Relaxed surfaces of PbGe5O12 (P2)

Miller indices refer to the conventional cell with roughly a = 4.4 Å, b = 8.4 Å, c = 4.8 Å, beta = 89.5°. A slab's termination, or an adsorbate's site, needn't be the most stable one. Unless it was free, the lattice is the bulk crystal's, which may come from another functional.

A (010) slab (20 Ge, 48 O and 4 Pb atoms), relaxed in r2SCAN with the first 36 atoms held:
72
Lattice="6.4843 0 0 -0.5716 6.5228 0 0 0 31.237" pbc="T T F"
O 0.19 1.441 11.511
O 2.766 1.82 11.511
O 3.147 4.703 11.511
O 5.723 5.082 11.511
O 4.552 0.223 12.752
O 4.889 3.039 12.752
O 1.024 3.484 12.752
O 1.361 6.3 12.752
Ge 1.478 1.631 12.878
Ge 4.435 4.892 12.878
Ge 4.72 1.631 14.049
Ge 1.192 4.892 14.049
O 0.143 1.389 14.144
O 2.813 1.873 14.144
O 3.099 4.65 14.144
O 5.77 5.134 14.144
O 4.571 0.463 15.618
O 4.87 2.799 15.618
O 1.043 3.724 15.618
O 1.342 6.06 15.618
Pb 1.478 1.631 15.852
Pb 4.435 4.892 15.852
Ge 4.72 1.631 17.069
Ge 1.192 4.892 17.069
O 0.012 1.304 17.336
O 2.944 1.958 17.336
O 2.969 4.565 17.336
O 5.901 5.219 17.336
O 4.627 0.289 18.481
O 4.814 2.973 18.481
O 1.099 3.55 18.481
O 1.286 6.234 18.481
Ge 0 0 18.732
Ge 2.956 3.261 18.732
Ge 3.242 0 19.729
Ge -0.286 3.261 19.729
Pb 1.315 1.917 7.161
O 4.945 2.427 7.18
O 0.968 4.096 7.18
Pb 4.598 4.606 7.161
Ge 4.741 1.747 8.801
Ge 1.172 4.776 8.801
O 0 1.267 8.878
O 2.933 1.974 8.878
O 2.98 4.548 8.878
O 5.913 5.255 8.878
O 4.611 0.308 10.065
O 4.831 3.022 10.118
O 1.082 3.5 10.118
O 1.301 6.215 10.065
Ge 0 0 10.267
Ge 2.956 3.261 10.291
Ge 3.242 0 11.319
Ge -0.286 3.261 11.378
O 0.172 1.436 19.962
O 2.781 1.826 19.991
O 3.132 4.697 19.991
O 5.741 5.087 19.962
O 4.54 0.161 21.131
O 4.894 3.068 21.118
O 1.019 3.455 21.118
O 1.372 6.362 21.131
Ge 1.442 1.613 21.465
Ge 4.471 4.91 21.465
Ge 4.942 1.603 22.152
Ge 0.971 4.92 22.152
O 0.078 1.402 22.658
O 5.834 5.12 22.658
O 2.453 2.113 22.887
O 3.46 4.41 22.887
O 3.656 1.484 23.345
O 2.257 5.039 23.345

A (100) slab (30 Ge, 72 O and 6 Pb atoms), relaxed in r2SCAN:
108
Lattice="4.8045 0 0 0 16.817 0 0 0 27.6251" pbc="T T F"
Pb 4.593 13.472 6.934
O 3.793 0.866 8.011
O 0.796 2.791 8.044
O 3.176 3.833 8.119
O 1.393 16.387 8.132
O 1.404 5.743 8.195
O 3.779 15.118 8.201
O 4.213 9.583 8.265
O 1.661 11.053 8.35
O 1.548 13.681 8.307
O 3.972 7.172 8.376
O 1.648 8.363 8.429
O 3.793 12.161 8.495
Ge 4.006 2.434 8.635
Ge 1.594 4.129 8.785
Ge 2.638 9.767 8.995
Ge 4.666 16.487 8.998
Ge 2.416 6.795 9.225
Ge 2.249 15.197 9.178
Ge 0.093 8.342 9.444
Ge 2.235 12.419 9.427
O 3.123 5.54 10.273
O 0.761 15.403 10.276
O 3.232 16.454 10.296
O 3.537 2.328 10.411
O 0.843 3.98 10.436
O 0.952 7.08 10.427
O 3.195 8.427 10.424
O 2.891 13.83 10.387
O 1.045 1.276 10.54
O 3.136 10.837 10.586
O 0.727 12.279 10.563
O 0.872 9.653 10.664
Ge 2.551 0.917 11.433
Ge 0.204 2.547 11.569
Pb 4.77 5.607 11.582
Pb 4.738 13.994 11.553
Ge 4.799 11.006 11.671
Ge 2.387 9.461 11.838
O 4.079 1.175 12.531
O 1.749 2.528 12.595
O 4.089 3.834 12.595
O 4.001 9.664 12.723
O 1.561 10.903 12.744
O 3.927 12.282 12.668
O 1.651 16.565 12.699
O 1.784 5.359 12.806
O 3.948 7.119 12.836
O 1.57 8.2 12.845
O 3.974 15.422 12.84
O 1.677 13.718 12.914
Ge 0.082 0.014 13.714
Ge 2.505 3.805 13.723
Ge 2.456 6.762 13.836
Ge 2.434 15.17 13.789
Ge 0.004 8.423 13.911
Ge 2.386 12.213 13.902
O 3.214 5.31 14.711
O 0.916 7.014 14.785
O 3.106 13.768 14.819
O 0.943 15.527 14.789
O 3.321 16.609 14.78
O 0.89 1.255 14.902
O 3.329 2.495 14.881
O 3.24 8.157 14.926
O 0.963 3.873 14.957
O 3.141 10.937 15.03
O 0.802 12.243 15.03
O 0.812 9.583 15.094
Ge 2.503 1.053 15.787
Ge 0.091 2.598 15.954
Pb 0.12 14.016 16.043
Pb 0.152 5.585 16.073
Ge 4.686 10.956 16.056
Ge 2.339 9.325 16.192
O 4.018 1.245 16.961
O 1.755 2.429 17.039
O 4.164 3.87 17.062
O 3.845 9.685 17.085
O 1.695 0.019 17.201
O 2 5.422 17.238
O 1.353 10.737 17.215
O 4.048 12.389 17.189
O 3.939 15.488 17.198
O 4.129 6.995 17.35
O 1.659 8.045 17.329
O 1.768 13.948 17.352
Ge 2.656 4.01 18.198
Ge 4.797 16.751 18.181
Ge 2.641 6.789 18.447
Ge 2.474 15.203 18.4
Ge 2.252 1.358 18.631
Ge 0.224 8.078 18.628
Ge 3.297 12.537 18.84
Ge 0.885 10.842 18.99
O 1.097 3.752 19.13
O 0.919 15.58 19.249
O 3.243 16.772 19.197
O 3.23 2.645 19.276
O 3.343 5.273 19.318
O 0.677 1.175 19.36
O 1.111 6.71 19.424
O 3.486 14.152 19.43
O 3.497 7.978 19.493
O 1.715 12.241 19.506
O 1.097 9.274 19.614
O 4.095 11.199 19.581
Pb 0.297 5.064 20.691

A (100) slab (30 Ge, 72 O and 6 Pb atoms), relaxed in r2SCAN:
108
Lattice="4.8045 0 0 0 16.817 0 0 0 27.6251" pbc="T T F"
Pb 4.627 13.501 6.959
O 3.815 0.851 8.038
O 0.789 2.785 8.047
O 3.167 3.824 8.111
O 1.394 5.736 8.192
O 1.429 16.401 8.168
O 4.202 9.587 8.263
O 1.594 13.697 8.317
O 3.831 15.132 8.252
O 3.96 7.153 8.373
O 1.636 8.36 8.415
O 1.673 11.073 8.35
O 3.83 12.184 8.507
Ge 3.997 2.432 8.639
Ge 1.588 4.126 8.784
Ge 2.625 9.764 8.979
Ge 4.71 16.512 9.064
Ge 2.405 6.791 9.218
Ge 2.288 15.2 9.205
Ge 0.079 8.34 9.423
Ge 2.266 12.418 9.437
O 3.101 5.53 10.272
O 0.797 15.401 10.307
O 3.252 16.459 10.332
O 3.52 2.328 10.415
O 0.829 3.969 10.432
O 0.939 7.083 10.417
O 3.185 8.43 10.415
O 2.909 13.828 10.413
O 1.027 1.257 10.536
O 3.141 10.846 10.582
O 0.738 12.285 10.567
O 0.872 9.656 10.654
Ge 2.539 0.919 11.452
Ge 0.188 2.542 11.568
Pb 4.76 5.604 11.567
Pb 4.753 13.991 11.571
Ge 4.801 11.005 11.662
Ge 2.386 9.462 11.827
O 4.077 1.176 12.542
O 1.744 2.514 12.584
O 4.081 3.832 12.593
O 4 9.661 12.714
O 1.565 10.902 12.741
O 3.935 12.275 12.678
O 1.652 16.567 12.713
O 1.774 5.351 12.797
O 3.942 7.115 12.825
O 1.567 8.199 12.834
O 1.686 13.717 12.926
O 3.98 15.42 12.854
Ge 0.084 0.014 13.727
Ge 2.499 3.799 13.721
Ge 2.449 6.759 13.821
Ge 2.442 15.167 13.805
Ge 0.002 8.422 13.898
Ge 2.392 12.208 13.904
O 3.205 5.308 14.699
O 0.911 7.012 14.771
O 3.117 13.759 14.828
O 0.949 15.523 14.8
O 3.324 16.608 14.791
O 0.89 1.253 14.911
O 3.326 2.493 14.884
O 0.956 3.866 14.947
O 3.238 8.158 14.912
O 3.147 10.922 15.041
O 0.81 12.24 15.032
O 0.813 9.584 15.083
Ge 2.505 1.053 15.799
Ge 0.09 2.597 15.963
Pb 0.137 5.583 16.055
Ge 4.702 10.95 16.057
Pb 0.131 14.013 16.058
Ge 2.352 9.327 16.173
O 4.018 1.248 16.971
O 1.75 2.437 17.043
O 4.152 3.876 17.058
O 3.863 9.665 17.089
O 1.705 0.021 17.21
O 1.982 5.42 17.212
O 1.37 10.736 17.21
O 4.062 12.377 17.193
O 3.951 15.492 17.208
O 4.093 6.993 17.318
O 1.638 8.05 17.293
O 1.79 13.939 17.353
Ge 2.625 4.01 18.188
Ge 0.007 16.748 18.202
Ge 2.603 6.791 18.421
Ge 2.486 15.2 18.407
Ge 2.266 1.356 18.646
Ge 0.18 8.103 18.561
Ge 3.303 12.535 18.841
Ge 0.893 10.841 18.986
O 1.061 3.776 19.118
O 3.254 16.768 19.211
O 3.217 2.665 19.275
O 3.296 5.288 19.308
O 0.931 15.562 19.252
O 0.689 1.178 19.362
O 1.059 6.724 19.373
O 3.497 14.145 19.433
O 3.461 7.993 19.457
O 1.724 12.233 19.514
O 1.076 9.259 19.587
O 4.101 11.194 19.578
Pb 0.264 5.093 20.666

A (010) slab (10 Ge, 24 O and 2 Pb atoms), relaxed in r2SCAN with the first 14 atoms held:
36
Lattice="4.4019 0 0 0.047 4.8042 0 0 0 29.7627" pbc="T T F"
O 1.196 0.827 11.511
O 3.253 3.977 11.511
O 3.269 1.581 12.752
O 1.18 3.223 12.752
Ge 2.201 0 12.878
Ge 0.023 2.402 14.049
O 1.125 0.827 14.144
O 3.324 3.978 14.144
O 3.46 1.729 15.618
O 0.989 3.076 15.618
Pb 2.201 0 15.852
Ge 0.023 2.402 17.069
O 0.974 0.866 17.336
O 3.475 3.938 17.336
O 3.439 1.61 7.165
O 1.009 3.194 7.165
Pb 2.201 0 7.495
Ge 0.023 2.402 8.608
O 0.967 0.894 8.928
O 3.482 3.91 8.928
O 3.366 1.562 10.071
O 1.083 3.243 10.071
Ge 0 0 10.335
Ge 2.224 2.402 11.311
O 3.369 1.565 18.464
O 1.08 3.239 18.464
Ge 0 0 18.762
Ge 2.224 2.402 19.653
O 1.183 0.848 19.955
O 3.266 3.956 19.955
O 3.221 1.509 21.097
O 1.228 3.296 21.097
Ge 2.201 0 21.514
Ge 0.023 2.402 22.08
O 1.058 1.042 22.655
O 3.391 3.762 22.655

A (031) slab (25 Ge, 60 O and 5 Pb atoms), relaxed in r2SCAN with the first 30 atoms held:
90
Lattice="4.4019 0 0 0.1409 16.6862 0 0 0 26.0215" pbc="T T F"
O 3.371 9.874 11.233
O 3.363 12.655 11.244
O 3.369 1.459 11.345
O 3.506 7.188 11.373
O 3.347 15.35 11.379
O 3.475 4.081 11.549
O 1.036 8.352 12.052
O 1.219 11.302 12.066
O 1.274 14.073 12.071
O 1.196 0.092 12.212
O 1.08 2.896 12.183
O 1.021 5.578 12.422
Ge 2.224 1.549 12.842
Ge 0.117 12.71 12.778
Ge 0.07 7.039 12.965
Ge 2.342 15.376 12.976
Pb 2.295 9.727 13.125
Ge 0.047 4.126 13.192
O 3.269 0.118 13.665
O 3.418 14.023 13.654
O 3.253 2.814 13.8
O 3.416 5.609 13.766
O 3.553 11.338 13.794
O 3.522 8.231 13.97
O 1.18 1.537 14.492
O 1.083 12.501 14.473
O 1.266 15.451 14.487
O 1.242 4.242 14.633
O 1.127 7.046 14.604
O 1.068 9.728 14.843
O 1.241 2.773 7.066
O 1.646 8.222 7.122
O 0.642 5.47 7.159
O 1.1 16.214 7.154
O 1.256 10.878 7.294
O 0.635 13.585 7.302
Ge 0.369 3.97 8.038
Ge 1.619 6.719 7.992
Pb 1.951 1.124 8.126
Ge 2.2 9.615 8.158
Ge 0.402 12.116 8.236
Ge 0.174 15.086 8.21
O 2.931 5.716 8.645
O 3.501 8.569 8.817
O 3.353 11.211 8.843
O 3.503 2.928 8.851
O 3.267 14.042 8.907
O 3.617 16.629 8.971
O 1.038 4.089 9.716
O 1.012 7.121 9.652
O 1.279 9.867 9.737
O 1.304 12.56 9.779
O 1.116 15.354 9.799
O 0.985 1.373 10.009
Ge 4.427 8.571 10.368
Ge 2.339 14.071 10.424
Ge 2.366 11.239 10.537
Ge 4.394 2.825 10.579
Pb 2.284 5.623 10.676
Ge 4.515 16.65 10.741
Ge 0.05 0.149 15.183
Ge 2.223 5.694 15.223
Ge 0.133 11.191 15.364
Ge 2.26 2.747 15.465
Ge 4.463 8.27 15.606
Pb 2.285 13.908 15.56
O 3.462 1.484 16.061
O 3.283 4.399 16.087
O 3.165 7.043 16.182
O 3.44 9.856 16.172
O 3.617 15.431 16.191
O 3.634 12.447 16.345
O 1.154 16.656 16.842
O 1.165 5.744 17.041
O 1.492 2.922 17.051
O 0.936 8.352 17.134
O 1.222 11.255 17.173
O 1.291 13.934 17.422
Ge 4.1 4.882 17.656
Ge 2.216 7.242 17.763
Ge 2.589 10.188 17.765
Ge 4.507 15.396 17.796
Pb 0.103 1.711 17.975
Ge 4.427 12.588 17.982
O 3.252 6.088 18.636
O 2.755 8.709 18.68
O 4.005 3.556 18.795
O 3.488 11.315 18.792
O 3.756 14.042 18.757
O 3.916 0.003 18.972

A (001) slab (15 Ge, 36 O and 3 Pb atoms), relaxed in r2SCAN with the first 18 atoms held:
54
Lattice="4.4019 0 0 0 8.4085 0 0 0 28.1291" pbc="T T F"
O 3.369 0.204 12.014
O 3.269 5.933 12.025
O 3.46 3.067 12.173
Ge 0.023 1.616 12.846
Ge 0.023 4.636 12.846
Ge 2.224 7.364 12.846
O 0.989 3.067 13.52
O 1.08 0.204 13.678
O 1.18 5.933 13.667
O 3.475 1.349 14.382
O 3.324 4.541 14.422
O 3.253 7.174 14.421
Pb 2.248 2.833 15.248
Ge 2.248 5.808 15.248
Ge 0.047 8.361 15.248
O 1.021 1.349 16.115
O 1.172 4.541 16.075
O 1.242 7.174 16.075
O 3.086 8.22 7.047
O 3.54 2.626 7.126
O 3.772 5.44 7.116
Ge 3.893 1.129 7.949
Ge 2.92 6.743 7.953
Ge 4.136 4.03 8.1
O 1.144 3.151 8.585
O 0.845 0.301 8.742
O 1.509 6.006 8.722
O 3.231 1.288 9.617
O 3.338 4.4 9.686
O 3.515 7.015 9.661
Ge 2.237 5.838 10.431
Ge 0.052 8.406 10.41
Pb 2.087 2.846 10.463
O 1.284 7.231 11.218
O 0.948 1.356 11.312
O 1.117 4.6 11.25
O 3.294 5.913 16.824
O 3.453 0.187 16.877
O 3.497 3.024 16.991
Ge 0.054 4.593 17.631
Ge 0.09 1.615 17.666
Ge 2.317 7.324 17.672
O 1.101 3.068 18.269
O 1.235 0.319 18.449
O 1.104 5.947 18.415
O 3.56 4.578 19.227
O 3.703 1.423 19.395
O 3.007 7.195 19.361
Pb 2.358 3.115 20.009
Ge 1.771 6.146 20.105
Ge 0.628 0.437 20.154
O 0.756 7.337 20.986
O 1.45 1.632 21.134
O 1.712 4.782 21.152

A (111) slab (20 Ge, 48 O and 4 Pb atoms), relaxed in r2SCAN with the first 29 atoms held:
72
Lattice="6.4843 0 0 2.9564 9.0188 0 0 0 26.2931" pbc="T T F"
Ge 4.435 4.194 10.922
O 1.099 1.093 11.158
O 5.77 5.463 11.154
Ge 7.677 5.286 11.345
Ge 2.956 1.223 11.518
O 3.099 5.287 11.605
O 4.814 0.884 11.697
Ge 6.199 2.153 11.879
Pb 4.435 6.967 11.997
O 7.508 3.568 12.189
O 5.901 8.469 12.229
Ge 7.677 8.102 12.437
O 4.889 3.407 12.604
O 2.969 8.232 12.839
O 7.527 6.327 13.002
O 2.766 1.809 13.291
O 6.675 1.672 13.645
O 4.87 5.992 13.865
Ge 1.478 3.015 13.962
O 2.813 4.283 14.195
O 7.583 8.933 14.199
Ge 4.72 4.107 14.386
Ge 6.484 0.044 14.559
O 6.627 4.108 14.646
O 4.814 8.724 14.738
Ge 3.242 0.974 14.92
Pb 7.963 5.788 15.038
O 4.552 2.389 15.23
O 2.944 7.289 15.27
O 2.26 4.166 7.286
O 6.119 3.87 7.54
O 4.441 8.18 7.751
O 4.132 2.199 8.017
Ge 7.379 5.05 8.028
O 2.244 6.61 7.99
O 6.163 6.408 8.186
Ge 5.833 2.447 8.516
Ge 4.064 6.562 8.511
O 1.323 2 8.555
Ge 2.809 3.176 8.66
O 5.929 0.596 8.869
Pb 7.405 8.056 8.908
O 4.062 4.839 9.145
Ge 1.258 0.27 9.197
O 7.851 4.579 9.687
O 3.009 0.331 9.761
O 3.94 7.577 10.029
O 5.727 2.965 10.27
O 3.174 2.841 10.529
O 7.808 7.172 10.812
Ge 4.701 6.921 15.457
O 1.947 2.245 15.645
O 6.471 7.002 15.915
O 4.552 5.191 16.073
O 6.308 0.702 16.225
O 3.725 0.466 16.678
O 1.882 4.835 16.876
Ge 4.951 1.863 17.086
O 6.224 3.199 17.321
O 4.668 7.807 17.393
Ge 6.611 7.841 17.511
Ge 1.721 2.945 17.605
Ge 0.421 0.081 17.825
O 3.66 2.957 17.818
O 8.392 7.491 17.876
Pb 4.937 4.734 18.143
O 1.641 1.288 18.284
Ge 8.323 5.646 18.498
O 5.479 0.9 18.558
O 6.499 6.273 18.612
O 1.467 3.998 19.11
O 3.509 5.843 19.156

A (110) slab (15 Ge, 36 O and 3 Pb atoms), relaxed in r2SCAN with the first 18 atoms held:
54
Lattice="4.8045 0 0 -0.043 9.4909 0 0 0 25.3291" pbc="T T F"
O 0.839 0.543 11.11
O 1.719 5.178 11.113
Ge 2.402 3.342 11.235
O 3.235 1.661 11.651
O 3.929 6.702 11.904
Ge 2.381 9.395 11.92
O 0.838 2.909 12.269
O 1.56 7.755 12.361
Ge 0.022 1.284 12.642
Ge 2.402 6.018 12.636
O 3.085 4.288 12.813
O 3.966 9.093 12.905
Ge 0 7.491 13.407
O 1.613 0.684 13.516
O 0.876 5.806 13.615
Pb 0.022 3.919 14.021
O 4.01 1.903 14.189
O 3.245 6.782 14.219
O 1.971 7.008 6.988
O 0.995 2.656 7.237
O 3.297 4.029 7.412
Ge 2.361 5.463 7.726
O 3.867 8.797 7.947
Ge 2.14 1.893 8.312
O 1.457 0.26 8.405
O 0.746 5.023 8.354
Ge 4.677 3.396 8.485
Ge 2.368 8.066 8.47
O 3.845 1.749 8.716
O 3.057 6.396 9.094
Ge 4.693 9.349 9.461
O 0.879 7.77 9.579
O 1.494 2.8 9.714
O 3.894 3.958 10.133
Pb 0.003 5.945 10.188
O 3.167 8.866 10.333
O 0.799 7.985 14.963
Ge 2.46 1.312 15.127
O 1.706 3.131 15.169
O 3.274 9.157 15.614
O 3.897 4.627 15.726
Ge 2.389 7.472 15.812
O 0.957 0.869 16.141
O 1.543 5.559 16.417
Ge 0.08 8.752 16.619
Ge 2.48 3.919 16.727
O 3.165 2.201 16.78
O 3.924 7.106 16.853
Ge 4.699 5.512 17.087
O 1.525 7.961 17.306
Pb 0.179 1.903 17.844
O 1.16 3.639 17.994
O 3.559 4.648 18.118
O 4.382 0.037 18.241

A (011) slab (15 Ge, 36 O and 3 Pb atoms), relaxed in r2SCAN with the first 18 atoms held:
54
Lattice="4.4019 0 0 0.047 9.6842 0 0 0 25.7428" pbc="T T F"
Ge 4.425 5.217 11.381
O 1.18 6.75 11.451
O 3.253 8.202 11.49
O 3.46 3.52 11.575
Ge 0.047 9.643 11.619
O 0.974 1.601 11.678
O 0.989 4.188 12.745
O 3.324 5.916 12.796
O 3.369 0.956 12.857
Ge 0.023 2.595 12.879
Ge 2.248 7.426 12.886
O 1.242 9.023 12.926
Ge 2.224 0.285 14.199
O 1.172 6.736 14.232
O 3.316 8.319 14.196
O 1.08 1.782 14.302
O 3.475 3.125 14.345
Pb 2.248 4.843 14.361
O 3.67 1.388 7.212
O 1.19 4.146 7.235
O 3.27 5.91 7.237
O 0.613 8.705 7.226
Ge 0.155 2.833 7.696
Ge 4.234 7.231 7.785
Ge 4.344 0.191 8.512
Ge 2.214 5.049 8.528
O 1.163 1.652 8.643
O 3.309 3.591 8.726
O 3.175 8.326 8.743
O 1.207 6.595 8.756
O 1.153 4.349 10.031
O 3.282 5.963 10.008
O 3.492 0.786 10.098
Ge 2.177 7.573 10.078
O 1.018 9.02 10.1
Pb 2.231 2.465 10.265
Ge 0.094 7.598 15.544
O 1.27 9.096 15.648
O 3.175 0.938 15.691
Ge 4.402 2.33 15.731
O 3.521 5.902 15.803
O 1.048 3.949 15.864
O 1.083 6.513 16.89
O 3.428 3.421 16.955
O 3.529 8.365 16.973
O 1 1.619 17.063
Ge 2.239 0.097 17.168
Ge 0.143 4.956 17.168
Ge 2.116 2.736 17.971
Pb 2.49 7.091 18.349
O 2.929 1.277 18.476
O 1.222 4.111 18.5
O 1.504 8.825 18.565
O 3.704 5.569 18.72

A (231) slab (35 Ge, 84 O and 7 Pb atoms), relaxed in r2SCAN with the first 46 atoms held:
126
Lattice="10.5301 0 0 -2.5637 10.3442 0 0 0 25.8243" pbc="T T F"
O 0.294 2.896 11.37
O 8.624 4.597 11.354
O 6.431 6.169 11.416
O 4.31 7.996 11.496
O 2.402 1.234 11.582
Ge 2.182 3.183 11.608
Ge 5.265 4.721 11.742
Ge 3.083 6.571 11.651
O 2.193 9.547 11.695
Ge 3.983 9.903 11.734
Pb 9.63 1.133 11.842
O 6.327 1.412 11.83
Ge 6.165 7.966 11.887
O 4.07 3.316 11.956
O 1.906 5.048 11.983
O 8.021 8.346 11.985
O -0.266 6.664 12.108
O 5.773 9.826 12.084
O 6.46 4.066 13.003
O 4.259 5.767 12.987
O 2.066 7.339 13.049
O -0.055 9.166 13.129
O 8.567 2.404 13.214
Ge 8.348 4.353 13.241
O 0.392 0.373 13.328
Ge -1.282 7.741 13.284
Ge 2.182 0.729 13.367
Ge 0.9 5.89 13.374
Pb 5.265 2.303 13.474
O 1.963 2.582 13.463
Ge 1.801 9.136 13.519
O -0.294 4.486 13.589
O 8.072 6.218 13.616
O 3.656 9.516 13.617
O 3.972 0.651 13.717
O 5.9 7.834 13.74
O 2.095 5.236 14.635
O -0.105 6.937 14.619
O 8.232 8.509 14.681
O 4.203 3.574 14.847
O 6.111 10.335 14.761
Ge 3.983 5.523 14.873
Ge 4.884 8.911 14.916
O 6.558 1.542 14.96
Ge 8.348 1.899 14.999
Ge 7.066 7.06 15.007
O 2.207 3.055 7.333
O 7.83 10.235 7.654
O 2.185 5.602 7.896
O 4.578 4.071 7.995
O -2.07 8.982 8.138
O 3.936 7.208 8.269
Pb 5.17 9.228 8.296
O 7.335 2.924 8.437
O 0.293 7.263 8.443
Ge 3.55 2.714 8.497
Ge 1.336 4.186 8.46
Ge 2.063 7.336 8.512
O 2.263 9.13 8.5
O 2.47 0.963 8.609
Ge 0.706 1.062 8.697
O 0.034 2.712 8.659
Ge 4.651 5.645 8.715
O 6.343 6.029 8.671
O 8.22 4.03 8.848
O 4.804 1.722 9.32
O 0.105 4.952 9.629
O 2.45 3.464 9.8
O 8.625 6.761 9.818
O 6.781 0.154 9.918
Ge 6.615 2.061 10.014
Ge 7.375 5.402 9.988
Ge 8.259 8.661 10.001
Pb 1.082 10.137 9.982
O 6.476 8.449 10.052
O 0.231 0.231 10.209
Ge 9.575 3.548 10.161
Ge -0.072 6.848 10.168
O 8.519 2.069 10.375
O 6.203 3.883 10.413
O 1.876 7.064 10.351
O -0.468 8.688 10.43
O 4.101 5.526 10.459
Pb 0.869 3.476 15.056
Ge -2.552 10.292 15.075
O 8.09 3.73 15.151
O 1.862 0.309 15.268
O 5.871 5.653 15.302
O 3.739 7.395 15.305
O 1.575 8.975 15.319
O -0.422 1.797 15.464
O 6.077 8.144 16.214
O 8.244 6.453 16.303
O 3.906 9.715 16.32
O 4.236 1.229 16.369
O -0.13 4.749 16.465
Ge -0.211 6.654 16.525
Ge 0.613 10.022 16.542
Ge 6.066 1.145 16.63
O 1.989 2.637 16.568
Ge 3.865 3.075 16.816
O 3.736 4.886 16.782
Ge 2.725 8.213 16.76
O -0.556 8.476 16.819
O 7.686 10.022 16.864
O 7.917 1.49 16.982
Pb 7.019 4.776 17.022
O 1.615 6.784 16.957
O 5.711 2.893 17.249
O 1.795 9.409 17.751
Ge 9.092 0.581 17.957
O 3.956 7.675 18.034
Ge 5.811 7.898 18.024
Ge -1.687 9.145 17.981
O 1.99 0.274 18.079
Ge -0.554 4.56 18.241
Ge 1.531 2.18 18.296
O -0.528 6.299 18.345
O 8.39 3.871 18.375
O 6.034 6.165 18.376
O 3.253 2.692 18.573
O 5.583 9.642 18.648
O -0.207 1.547 18.732
Pb 2.918 5.713 18.706
O 7.723 8.219 18.838
O 0.876 3.798 18.915
